Relaxed structures from a DFT study of the etch step (*Cl)2(*O)3AlCl → the surface without it + AlCl3(g) (AlCl3 leaving; once the site has reacted with 3 HCl) on bare α-Al2O3(0001)

They can include metastable forms and reference structures, such as a clean host or a free molecule. Learned potentials proposed many of the starting structures, and made any amorphous part.

A slab (Al56ClHO84), relaxed in r2SCAN+rVV10 with the first 35 atoms held:
142
Lattice="12.5758 0 0 -6.2879 10.891 0 0 0 22.5" pbc="T T F"
Al 0.001 0 6
Al 8.085 1.556 6
Al 3.594 3.112 6
Al -0.897 4.668 6
Al 7.187 6.224 6
Al 2.696 7.78 6
Al -1.796 9.335 6
O 11.002 0.59 6.137
O 1.299 1.069 6.137
O 3.871 1.453 6.137
O 6.511 2.146 6.137
O 9.383 2.625 6.137
O -0.621 3.009 6.137
O 2.019 3.702 6.137
O 4.892 4.181 6.137
O 7.464 4.565 6.137
O -2.472 5.258 6.137
O 0.401 5.737 6.137
O 2.972 6.121 6.137
O 5.612 6.814 6.137
O -4.091 7.293 6.137
O -1.519 7.677 6.137
O 1.121 8.369 6.137
O 3.994 8.848 6.137
O 6.565 9.233 6.137
O -3.37 9.925 6.137
O -0.498 10.404 6.137
O 2.074 10.789 6.137
Al 5.391 1.038 7.002
Al 0.899 2.594 7.002
Al 8.984 4.149 7.002
Al 4.492 5.705 7.002
Al 0.001 7.261 7.002
Al -4.491 8.817 7.002
Al 3.594 10.373 7.002
Al 2.7 0.528 7.279
Al 10.778 2.081 7.284
Al 6.287 3.629 7.285
Al 1.796 5.185 7.288
Al -2.691 6.734 7.285
Al 5.383 8.296 7.282
Al 0.903 9.852 7.284
O 4.266 0.042 8.295
O 6.791 0.556 8.283
O 9.599 0.927 8.281
O -0.219 1.628 8.269
O 2.299 2.11 8.276
O 5.101 2.482 8.274
O 7.868 3.178 8.283
O 10.373 3.683 8.273
O 0.61 4.048 8.277
O 3.382 4.733 8.274
O 5.889 5.225 8.277
O 8.684 5.623 8.299
O -1.115 6.289 8.278
O 1.404 6.785 8.281
O 4.207 7.158 8.28
O 6.974 7.842 8.293
O -3.088 8.35 8.286
O -0.276 8.712 8.276
O 2.493 9.394 8.283
O 5.021 9.886 8.3
O -4.79 10.261 8.279
Al -0.001 0.047 9.156
Al 8.092 1.558 9.179
Al 3.591 3.118 9.174
Al -0.902 4.667 9.182
Al 7.153 6.206 9.196
Al 2.701 7.771 9.184
Al -1.759 9.314 9.184
Al -4.49 8.82 9.481
Al 5.397 1.036 9.582
Al 0.896 2.613 9.625
Al 8.985 4.154 9.599
Al 4.478 5.695 9.599
Al 0.012 7.246 9.596
Al 3.593 10.358 9.596
O 1.11 0.933 10.441
O 3.882 1.657 10.448
O -0.64 3.223 10.442
O 2.216 3.598 10.444
O 8.368 0.098 10.476
O 11.195 0.458 10.459
O 6.684 2.03 10.473
O 9.199 2.525 10.477
O 4.706 4.076 10.475
O 7.467 4.791 10.484
O -2.302 5.155 10.48
O 0.215 5.636 10.474
O 2.975 6.325 10.483
O 5.78 6.688 10.477
O 8.302 7.289 10.549
O -1.503 7.89 10.465
O 1.3 8.26 10.478
O 3.825 8.743 10.491
O -0.71 10.301 10.484
O 6.692 9.393 10.619
O -3.292 9.787 10.552
Al 2.709 0.596 11.406
Al 10.806 2.092 11.495
Al 6.263 3.614 11.479
Al 1.778 5.152 11.495
Al -2.657 6.715 11.52
Al 5.369 8.264 11.545
Al 0.901 9.845 11.483
Al 12.526 0.057 11.75
Al 8.087 1.551 11.754
Al 3.544 3.105 11.771
Al -0.868 4.634 11.771
Al 7.155 6.183 11.813
Al 2.684 7.764 11.763
Al -1.79 9.318 11.799
Al -4.499 8.714 12.045
O 6.951 0.444 12.617
O 9.609 1.133 12.615
O -0.356 1.564 12.582
O 2.395 1.983 12.558
O 5.084 2.677 12.612
O 7.675 3.073 12.62
O -2.022 3.556 12.628
O 0.638 4.196 12.586
O 3.181 4.624 12.637
O 6.034 5.084 12.648
O 8.704 5.779 12.62
O -1.278 6.17 12.637
O 1.57 6.661 12.631
O 6.78 7.731 12.611
O -2.938 8.218 12.586
O -0.269 8.904 12.641
O 2.298 9.3 12.629
O 5.164 9.8 12.627
O -4.766 10.415 12.648
O -2.223 10.868 12.609
O 4.193 7.344 12.655
Al 5.376 1.03 12.802
Al 8.981 4.128 12.816
Al 4.469 5.687 12.842
Al 0.005 7.244 12.838
Al 3.588 10.372 12.828
Al 0.894 2.607 13.248
H -4.56 10.69 13.551
Cl 0.961 2.418 15.374

A slab (Al56ClHO84), relaxed in r2SCAN+rVV10 with the first 35 atoms held:
142
Lattice="12.5758 0 0 -6.2879 10.891 0 0 0 22.5" pbc="T T F"
Al 0.001 0 6
Al 8.085 1.556 6
Al 3.594 3.112 6
Al -0.897 4.668 6
Al 7.187 6.224 6
Al 2.696 7.78 6
Al -1.796 9.335 6
O 11.002 0.59 6.137
O 1.299 1.069 6.137
O 3.871 1.453 6.137
O 6.511 2.146 6.137
O 9.383 2.625 6.137
O -0.621 3.009 6.137
O 2.019 3.702 6.137
O 4.892 4.181 6.137
O 7.464 4.565 6.137
O -2.472 5.258 6.137
O 0.401 5.737 6.137
O 2.972 6.121 6.137
O 5.612 6.814 6.137
O -4.091 7.293 6.137
O -1.519 7.677 6.137
O 1.121 8.369 6.137
O 3.994 8.848 6.137
O 6.565 9.233 6.137
O -3.37 9.925 6.137
O -0.498 10.404 6.137
O 2.074 10.789 6.137
Al 5.391 1.038 7.002
Al 0.899 2.594 7.002
Al 8.984 4.149 7.002
Al 4.492 5.705 7.002
Al 0.001 7.261 7.002
Al -4.491 8.817 7.002
Al 3.594 10.373 7.002
Al 2.694 0.521 7.285
Al 10.78 2.072 7.284
Al 6.289 3.63 7.283
Al 1.798 5.183 7.28
Al -2.697 6.743 7.284
Al 5.393 8.299 7.283
Al 0.899 9.857 7.284
O 4.276 0.065 8.278
O 6.79 0.562 8.28
O 9.589 0.931 8.281
O -0.22 1.622 8.282
O 2.298 2.12 8.277
O 5.102 2.493 8.279
O 7.87 3.174 8.282
O 10.382 3.668 8.28
O 0.608 4.051 8.28
O 3.382 4.735 8.275
O 5.897 5.23 8.28
O 8.698 5.599 8.281
O -1.108 6.283 8.285
O 1.402 6.787 8.288
O 4.209 7.159 8.276
O 6.976 7.838 8.279
O -3.08 8.336 8.289
O -0.289 8.71 8.286
O 2.473 9.395 8.287
O 4.992 9.894 8.28
O -4.777 10.26 8.273
Al 8.082 1.556 9.179
Al 3.592 3.115 9.171
Al -0.903 4.654 9.161
Al 7.194 6.224 9.178
Al 2.708 7.783 9.174
Al -1.796 9.348 9.181
Al -6.285 10.888 9.173
Al 5.383 1.047 9.588
Al 0.897 2.579 9.614
Al 8.976 4.143 9.589
Al 4.511 5.704 9.575
Al -0.001 7.26 9.556
Al -4.492 8.816 9.589
Al 3.592 10.379 9.59
O 1.111 0.944 10.44
O 8.364 0.105 10.48
O 11.172 0.48 10.473
O 3.868 1.67 10.467
O 6.681 2.039 10.476
O 9.202 2.53 10.484
O -0.603 3.242 10.492
O 2.191 3.61 10.451
O 4.699 4.094 10.478
O 7.469 4.773 10.478
O -2.3 5.145 10.468
O 0.226 5.638 10.496
O 2.993 6.34 10.452
O 5.788 6.703 10.477
O 8.304 7.194 10.479
O -1.48 7.862 10.514
O 1.267 8.239 10.512
O 3.796 8.751 10.478
O 6.571 9.431 10.474
O -3.192 9.808 10.478
O -0.69 10.315 10.47
Al 1.847 5.195 11.364
Al 2.668 0.542 11.474
Al 10.802 2.067 11.499
Al 6.273 3.629 11.475
Al -2.706 6.735 11.487
Al 5.391 8.302 11.476
Al 0.888 9.879 11.487
Al 0.001 0.017 11.749
Al -0.935 4.645 11.726
Al 8.087 1.565 11.759
Al 3.551 3.099 11.762
Al 7.182 6.221 11.759
Al 2.694 7.78 11.77
Al -1.814 9.363 11.768
Al -0.018 7.293 12.517
O 6.953 0.469 12.625
O 9.603 1.139 12.629
O -0.374 1.543 12.59
O 2.411 2.013 12.575
O 5.087 2.705 12.621
O 7.674 3.083 12.628
O -2.025 3.56 12.632
O 3.163 4.647 12.601
O 6.059 5.114 12.625
O 8.704 5.8 12.626
O -1.279 6.164 12.614
O 1.547 6.623 12.59
O 4.208 7.351 12.622
O 6.785 7.745 12.625
O -2.922 8.227 12.622
O -0.287 8.954 12.62
O 2.292 9.304 12.628
O 5.164 9.785 12.613
O -4.776 10.474 12.624
O -2.211 10.883 12.622
O 0.623 4.181 12.708
Al 5.377 1.053 12.805
Al 8.974 4.142 12.806
Al 4.483 5.692 12.779
Al -4.497 8.819 12.792
Al 3.593 10.373 12.797
Al 0.912 2.429 13.311
H 0.78 4.761 13.469
Cl 0.918 2.685 15.417

A slab (Al56Cl2H2O84), relaxed in r2SCAN+rVV10 with the first 35 atoms held:
144
Lattice="12.5758 0 0 -6.2879 10.891 0 0 0 22.5" pbc="T T F"
Al 0.001 0 6
Al 8.085 1.556 6
Al 3.594 3.112 6
Al -0.897 4.668 6
Al 7.187 6.224 6
Al 2.696 7.78 6
Al -1.796 9.335 6
O 11.002 0.59 6.137
O 1.299 1.069 6.137
O 3.871 1.453 6.137
O 6.511 2.146 6.137
O 9.383 2.625 6.137
O -0.621 3.009 6.137
O 2.019 3.702 6.137
O 4.892 4.181 6.137
O 7.464 4.565 6.137
O -2.472 5.258 6.137
O 0.401 5.737 6.137
O 2.972 6.121 6.137
O 5.612 6.814 6.137
O -4.091 7.293 6.137
O -1.519 7.677 6.137
O 1.121 8.369 6.137
O 3.994 8.848 6.137
O 6.565 9.233 6.137
O -3.37 9.925 6.137
O -0.498 10.404 6.137
O 2.074 10.789 6.137
Al 5.391 1.038 7.002
Al 0.899 2.594 7.002
Al 8.984 4.149 7.002
Al 4.492 5.705 7.002
Al 0.001 7.261 7.002
Al -4.491 8.817 7.002
Al 3.594 10.373 7.002
Al 2.691 0.51 7.286
Al 10.781 2.07 7.287
Al 6.296 3.626 7.281
Al 1.79 5.187 7.275
Al -2.697 6.747 7.286
Al 5.4 8.305 7.287
Al 0.897 9.86 7.284
O 4.283 0.079 8.273
O 6.79 0.575 8.281
O 9.591 0.934 8.281
O -0.217 1.621 8.283
O 2.291 2.117 8.275
O 5.101 2.521 8.298
O 7.872 3.173 8.279
O 10.387 3.665 8.278
O 0.619 4.049 8.281
O 3.386 4.723 8.285
O 5.893 5.23 8.291
O 8.706 5.59 8.271
O -1.101 6.285 8.275
O 1.422 6.782 8.302
O 4.192 7.153 8.282
O 6.957 7.816 8.295
O -3.086 8.334 8.279
O -0.283 8.712 8.284
O 2.469 9.406 8.279
O 4.985 9.894 8.273
O -4.783 10.258 8.267
Al -0.902 4.659 9.147
Al 8.09 1.561 9.183
Al 3.562 3.086 9.154
Al 7.228 6.202 9.2
Al 2.698 7.827 9.186
Al -1.805 9.351 9.18
Al 6.29 10.878 9.181
Al 4.502 5.709 9.473
Al 5.403 1.046 9.599
Al 0.885 2.565 9.62
Al 8.99 4.139 9.601
Al -0.011 7.274 9.571
Al -4.499 8.813 9.638
Al 3.603 10.386 9.603
O 1.122 0.949 10.445
O 6.54 9.441 10.446
O -3.172 9.83 10.438
O 8.364 0.107 10.481
O 11.18 0.486 10.475
O 3.881 1.701 10.451
O 6.69 2.056 10.49
O 9.214 2.523 10.487
O -0.601 3.239 10.489
O 2.205 3.615 10.475
O 7.488 4.767 10.472
O -2.288 5.153 10.463
O 0.217 5.63 10.462
O 3.049 6.269 10.53
O 8.288 7.159 10.453
O -1.493 7.873 10.486
O 1.299 8.223 10.504
O 3.788 8.752 10.47
O -0.675 10.316 10.466
O 4.685 4.213 10.614
O 5.694 6.65 10.555
Al 1.766 5.201 11.329
Al 2.654 0.486 11.498
Al 10.816 2.049 11.503
Al 6.347 3.639 11.542
Al -2.705 6.777 11.499
Al 0.886 9.876 11.481
Al 5.433 8.341 11.551
Al 3.587 3.028 11.744
Al -0.957 4.649 11.7
Al 8.106 1.555 11.764
Al 7.256 6.262 11.84
Al 2.713 7.8 11.804
Al -1.846 9.347 11.768
Al -6.253 10.876 11.769
Al 4.618 5.753 12.032
O 4.095 0 12.605
O 6.971 0.462 12.632
O 9.615 1.133 12.638
O -0.362 1.527 12.6
O 2.431 2.017 12.59
O 5.109 2.689 12.629
O -1.998 3.552 12.641
O 3.247 4.672 12.63
O 6.106 5.122 12.612
O 8.765 5.785 12.645
O -1.248 6.159 12.619
O 1.55 6.609 12.597
O 4.227 7.337 12.589
O 6.855 7.808 12.582
O -2.96 8.239 12.577
O -0.289 8.953 12.614
O 5.159 9.805 12.638
O -4.751 10.426 12.591
O 7.719 3.067 12.661
O 0.647 4.181 12.66
Al -0.01 7.301 12.699
O 2.287 9.309 12.65
Al 5.399 1.036 12.852
Al 9.008 4.135 12.876
Al 3.592 10.373 12.859
Al 0.918 2.406 13.307
Al -4.471 8.828 13.286
H 0.649 4.709 13.474
H 3.036 4.699 13.572
Cl 1.025 2.95 15.358
Cl -4.427 8.844 15.408

A slab (Al56Cl2H2O84), relaxed in r2SCAN+rVV10 with the first 35 atoms held:
144
Lattice="12.5758 0 0 -6.2879 10.891 0 0 0 22.5" pbc="T T F"
Al 0.001 0 6
Al 8.085 1.556 6
Al 3.594 3.112 6
Al -0.897 4.668 6
Al 7.187 6.224 6
Al 2.696 7.78 6
Al -1.796 9.335 6
O 11.002 0.59 6.137
O 1.299 1.069 6.137
O 3.871 1.453 6.137
O 6.511 2.146 6.137
O 9.383 2.625 6.137
O -0.621 3.009 6.137
O 2.019 3.702 6.137
O 4.892 4.181 6.137
O 7.464 4.565 6.137
O -2.472 5.258 6.137
O 0.401 5.737 6.137
O 2.972 6.121 6.137
O 5.612 6.814 6.137
O -4.091 7.293 6.137
O -1.519 7.677 6.137
O 1.121 8.369 6.137
O 3.994 8.848 6.137
O 6.565 9.233 6.137
O -3.37 9.925 6.137
O -0.498 10.404 6.137
O 2.074 10.789 6.137
Al 5.391 1.038 7.002
Al 0.899 2.594 7.002
Al 8.984 4.149 7.002
Al 4.492 5.705 7.002
Al 0.001 7.261 7.002
Al -4.491 8.817 7.002
Al 3.594 10.373 7.002
Al 2.693 0.513 7.28
Al 10.78 2.075 7.288
Al 6.296 3.626 7.284
Al 1.787 5.188 7.279
Al -2.694 6.743 7.287
Al 5.397 8.301 7.284
Al 0.899 9.859 7.283
O 4.282 0.076 8.277
O 6.793 0.575 8.284
O 9.596 0.933 8.283
O -0.215 1.618 8.277
O 2.293 2.111 8.275
O 5.1 2.52 8.302
O 7.872 3.171 8.28
O 10.388 3.668 8.281
O 0.617 4.045 8.284
O 3.386 4.723 8.285
O 5.89 5.227 8.294
O 8.704 5.59 8.271
O -1.108 6.289 8.272
O 1.421 6.787 8.291
O 4.193 7.153 8.283
O 6.955 7.818 8.298
O -3.092 8.338 8.279
O -0.285 8.718 8.28
O 2.475 9.408 8.276
O 4.991 9.892 8.273
O -4.781 10.255 8.261
Al -6.28 10.881 9.141
Al 8.098 1.566 9.19
Al 3.557 3.094 9.16
Al -0.903 4.667 9.173
Al 7.224 6.192 9.199
Al 2.692 7.822 9.184
Al -1.803 9.346 9.175
Al 4.492 5.71 9.485
Al 5.415 1.048 9.591
Al 0.88 2.576 9.625
Al 8.999 4.135 9.61
Al -0.013 7.278 9.581
Al -4.498 8.794 9.622
Al 3.598 10.386 9.6
O 1.131 0.928 10.432
O 0.208 5.65 10.437
O -3.199 9.833 10.444
O 8.369 0.107 10.484
O 11.187 0.49 10.469
O 3.885 1.694 10.451
O 6.687 2.053 10.494
O 9.215 2.52 10.496
O -0.609 3.223 10.487
O 2.217 3.595 10.467
O 7.486 4.763 10.476
O -2.287 5.148 10.48
O 3.036 6.269 10.529
O 8.285 7.155 10.451
O -1.517 7.895 10.466
O 1.307 8.244 10.482
O 3.799 8.754 10.467
O 6.56 9.441 10.46
O -0.683 10.318 10.474
O 4.677 4.215 10.631
O 5.699 6.652 10.553
Al 2.706 0.507 11.387
Al 1.731 5.193 11.362
Al 6.339 3.634 11.549
Al -2.702 6.769 11.493
Al 5.417 8.317 11.541
Al 0.89 9.862 11.48
Al 10.858 2.066 11.552
Al 6.264 10.855 11.674
Al 8.119 1.554 11.768
Al 3.549 3.032 11.774
Al -0.913 4.659 11.759
Al 7.248 6.255 11.831
Al 2.707 7.797 11.794
Al -1.834 9.326 11.764
Al 4.595 5.732 12.063
H 0.766 3.312 12.528
O 6.972 0.454 12.628
O 9.636 1.13 12.644
O -0.287 1.48 12.634
O 2.422 1.969 12.596
O 5.093 2.679 12.627
O 0.667 4.272 12.575
O 3.229 4.664 12.644
O 6.102 5.122 12.617
O 8.755 5.79 12.648
O -1.275 6.199 12.61
O 1.565 6.645 12.594
O 4.226 7.333 12.586
O 6.853 7.816 12.574
O -2.987 8.256 12.566
O -0.288 8.924 12.616
O 2.291 9.31 12.647
O 5.16 9.793 12.623
O -2.21 10.876 12.59
O 7.719 3.064 12.663
O -1.991 3.549 12.654
O -4.803 10.513 12.727
Al 5.394 1.024 12.819
Al 0.004 7.274 12.815
Al 9.013 4.136 12.859
Al 3.594 10.367 12.861
Al -4.479 8.794 13.305
H 2.837 4.725 13.524
Al 1.18 1.245 13.574
Cl -4.432 8.838 15.418
Cl 1.2 1.637 15.622

A slab (Al56Cl2H2O84), relaxed in r2SCAN+rVV10 with the first 35 atoms held:
144
Lattice="12.5758 0 0 -6.2879 10.891 0 0 0 22.5" pbc="T T F"
Al 0.001 0 6
Al 8.085 1.556 6
Al 3.594 3.112 6
Al -0.897 4.668 6
Al 7.187 6.224 6
Al 2.696 7.78 6
Al -1.796 9.335 6
O 11.002 0.59 6.137
O 1.299 1.069 6.137
O 3.871 1.453 6.137
O 6.511 2.146 6.137
O 9.383 2.625 6.137
O -0.621 3.009 6.137
O 2.019 3.702 6.137
O 4.892 4.181 6.137
O 7.464 4.565 6.137
O -2.472 5.258 6.137
O 0.401 5.737 6.137
O 2.972 6.121 6.137
O 5.612 6.814 6.137
O -4.091 7.293 6.137
O -1.519 7.677 6.137
O 1.121 8.369 6.137
O 3.994 8.848 6.137
O 6.565 9.233 6.137
O -3.37 9.925 6.137
O -0.498 10.404 6.137
O 2.074 10.789 6.137
Al 5.391 1.038 7.002
Al 0.899 2.594 7.002
Al 8.984 4.149 7.002
Al 4.492 5.705 7.002
Al 0.001 7.261 7.002
Al -4.491 8.817 7.002
Al 3.594 10.373 7.002
Al 2.693 0.513 7.281
Al 10.78 2.074 7.288
Al 6.297 3.626 7.282
Al 1.787 5.187 7.28
Al -2.695 6.743 7.288
Al 5.398 8.302 7.284
Al 0.898 9.859 7.283
O 4.282 0.074 8.273
O 6.793 0.575 8.281
O 9.593 0.933 8.279
O -0.217 1.622 8.277
O 2.292 2.113 8.273
O 5.102 2.521 8.295
O 7.872 3.173 8.278
O 10.387 3.669 8.28
O 0.618 4.047 8.286
O 3.386 4.725 8.283
O 5.891 5.23 8.293
O 8.705 5.592 8.272
O -1.105 6.286 8.278
O 1.422 6.783 8.299
O 4.19 7.152 8.286
O 6.955 7.818 8.3
O -3.09 8.336 8.282
O -0.283 8.713 8.283
O 2.472 9.406 8.278
O 4.989 9.89 8.27
O -4.783 10.255 8.261
Al -6.284 10.886 9.142
Al 8.097 1.567 9.187
Al 3.559 3.092 9.151
Al -0.903 4.66 9.172
Al 7.226 6.193 9.202
Al 2.691 7.823 9.188
Al -1.801 9.347 9.176
Al 4.492 5.709 9.478
Al 5.417 1.047 9.588
Al 0.883 2.58 9.639
Al 8.999 4.138 9.609
Al -0.012 7.268 9.581
Al -4.5 8.798 9.623
Al 3.595 10.383 9.598
O 1.127 0.931 10.429
O 3.892 1.695 10.435
O -3.198 9.833 10.445
O 8.365 0.105 10.48
O 11.179 0.484 10.455
O 6.691 2.056 10.487
O 9.215 2.522 10.493
O -0.611 3.232 10.486
O 2.22 3.607 10.47
O 7.488 4.767 10.475
O -2.288 5.149 10.483
O 0.216 5.64 10.46
O 8.283 7.159 10.456
O -1.512 7.887 10.478
O 1.303 8.229 10.496
O 3.792 8.748 10.466
O 6.557 9.442 10.461
O -0.682 10.315 10.466
O 4.687 4.214 10.615
O 3.047 6.256 10.554
O 5.697 6.656 10.555
Al 2.704 0.511 11.396
Al 1.737 5.182 11.395
Al 10.844 2.065 11.543
Al 6.343 3.642 11.542
Al -2.706 6.771 11.504
Al 5.415 8.322 11.545
Al 0.888 9.868 11.48
Al 3.567 3.038 11.748
Al 6.255 10.853 11.676
Al 8.108 1.558 11.764
Al -0.92 4.64 11.753
Al 7.249 6.272 11.842
Al 2.711 7.798 11.806
Al -1.838 9.33 11.764
Al 4.599 5.746 12.033
O 6.964 0.459 12.624
O 9.616 1.134 12.641
O -0.354 1.462 12.605
O 2.474 1.967 12.567
O 5.103 2.687 12.617
O 0.653 4.219 12.585
O 3.249 4.662 12.646
O 6.099 5.133 12.611
O -1.274 6.187 12.621
O 1.568 6.642 12.622
O 4.23 7.335 12.593
O 6.859 7.837 12.581
O -2.995 8.267 12.573
O -0.29 8.935 12.613
O 2.287 9.313 12.648
O 5.148 9.789 12.619
O -2.205 10.873 12.589
O 7.714 3.069 12.66
O -2.002 3.551 12.661
O 8.753 5.796 12.656
O -4.816 10.568 12.73
Al 5.388 1.031 12.822
Al -0.001 7.284 12.753
Al 9.004 4.14 12.858
Al 3.588 10.375 12.859
Al -4.485 8.849 13.302
Al 1.132 1.418 13.483
H 0.673 4.431 13.521
H 3.018 4.668 13.58
Cl -4.446 8.939 15.419
Cl 1.131 2.038 15.492

A slab (Al56Cl2H2O84), relaxed in r2SCAN+rVV10 with the first 35 atoms held:
144
Lattice="12.5758 0 0 -6.2879 10.891 0 0 0 22.5" pbc="T T F"
Al 0.001 0 6
Al 8.085 1.556 6
Al 3.594 3.112 6
Al -0.897 4.668 6
Al 7.187 6.224 6
Al 2.696 7.78 6
Al -1.796 9.335 6
O 11.002 0.59 6.137
O 1.299 1.069 6.137
O 3.871 1.453 6.137
O 6.511 2.146 6.137
O 9.383 2.625 6.137
O -0.621 3.009 6.137
O 2.019 3.702 6.137
O 4.892 4.181 6.137
O 7.464 4.565 6.137
O -2.472 5.258 6.137
O 0.401 5.737 6.137
O 2.972 6.121 6.137
O 5.612 6.814 6.137
O -4.091 7.293 6.137
O -1.519 7.677 6.137
O 1.121 8.369 6.137
O 3.994 8.848 6.137
O 6.565 9.233 6.137
O -3.37 9.925 6.137
O -0.498 10.404 6.137
O 2.074 10.789 6.137
Al 5.391 1.038 7.002
Al 0.899 2.594 7.002
Al 8.984 4.149 7.002
Al 4.492 5.705 7.002
Al 0.001 7.261 7.002
Al -4.491 8.817 7.002
Al 3.594 10.373 7.002
Al 2.699 0.527 7.282
Al 10.779 2.077 7.286
Al 6.287 3.628 7.286
Al 1.797 5.184 7.285
Al -2.693 6.737 7.283
Al 5.385 8.297 7.282
Al 0.902 9.855 7.285
O 4.265 0.046 8.296
O 6.788 0.558 8.283
O 9.597 0.93 8.284
O -0.219 1.625 8.277
O 2.298 2.111 8.278
O 5.098 2.483 8.279
O 7.869 3.178 8.284
O 10.376 3.678 8.276
O 0.609 4.046 8.274
O 3.381 4.732 8.274
O 5.891 5.224 8.275
O 8.688 5.62 8.299
O -1.114 6.288 8.275
O 1.404 6.787 8.281
O 4.208 7.159 8.275
O 6.976 7.838 8.286
O -3.086 8.348 8.285
O -0.279 8.711 8.277
O 2.488 9.398 8.282
O 5.014 9.89 8.298
O -4.787 10.262 8.275
Al 0.002 0.031 9.169
Al 8.086 1.558 9.182
Al 3.59 3.115 9.18
Al -0.899 4.664 9.16
Al 7.158 6.209 9.193
Al 2.705 7.781 9.175
Al -1.766 9.319 9.187
Al -4.492 8.823 9.485
Al 5.385 1.04 9.592
Al 0.895 2.595 9.627
Al 8.981 4.149 9.602
Al 4.489 5.694 9.59
Al 0.011 7.254 9.587
Al 3.594 10.369 9.601
O 1.108 0.939 10.449
O 2.204 3.602 10.444
O 8.365 0.103 10.479
O 11.192 0.472 10.471
O 3.865 1.663 10.465
O 6.68 2.036 10.475
O 9.202 2.528 10.485
O -0.625 3.231 10.466
O 4.698 4.08 10.476
O 7.466 4.791 10.482
O -2.295 5.157 10.472
O 0.222 5.627 10.462
O 2.977 6.334 10.46
O 5.78 6.687 10.468
O 8.304 7.287 10.547
O -1.494 7.882 10.47
O 1.296 8.26 10.483
O 3.815 8.745 10.482
O -3.281 9.783 10.545
O -0.709 10.301 10.479
O 6.659 9.397 10.566
Al 1.817 5.177 11.395
Al 2.691 0.592 11.456
Al 10.815 2.084 11.523
Al 6.256 3.615 11.481
Al -2.656 6.719 11.516
Al 5.369 8.27 11.524
Al 0.897 9.861 11.482
Al -0.903 4.631 11.724
Al 12.533 0.054 11.756
Al 8.087 1.558 11.759
Al 3.525 3.103 11.79
Al 7.157 6.184 11.806
Al 2.68 7.774 11.762
Al -1.794 9.335 11.796
Al -4.487 8.714 12.072
O 6.945 0.456 12.618
O 9.606 1.133 12.629
O -0.353 1.562 12.622
O 2.384 2.007 12.6
O 5.075 2.688 12.622
O 7.673 3.078 12.627
O -2.02 3.564 12.63
O 0.654 4.162 12.577
O 3.165 4.649 12.611
O 6.033 5.089 12.646
O 8.71 5.778 12.613
O -1.255 6.152 12.629
O 1.548 6.639 12.605
O 4.186 7.344 12.64
O 6.776 7.733 12.595
O -2.919 8.209 12.584
O -0.271 8.927 12.64
O 2.295 9.303 12.632
O 5.157 9.794 12.611
O -4.762 10.402 12.595
O -2.216 10.878 12.609
Al 5.372 1.042 12.839
Al 8.98 4.129 12.84
Al 4.468 5.691 12.846
Al -0.006 7.272 12.808
Al 3.59 10.371 12.851
H 0.745 4.61 13.447
Al 0.93 2.34 13.563
H -4.727 10.669 13.594
Cl 1.262 0.652 15.123
Cl 0.727 3.76 15.287
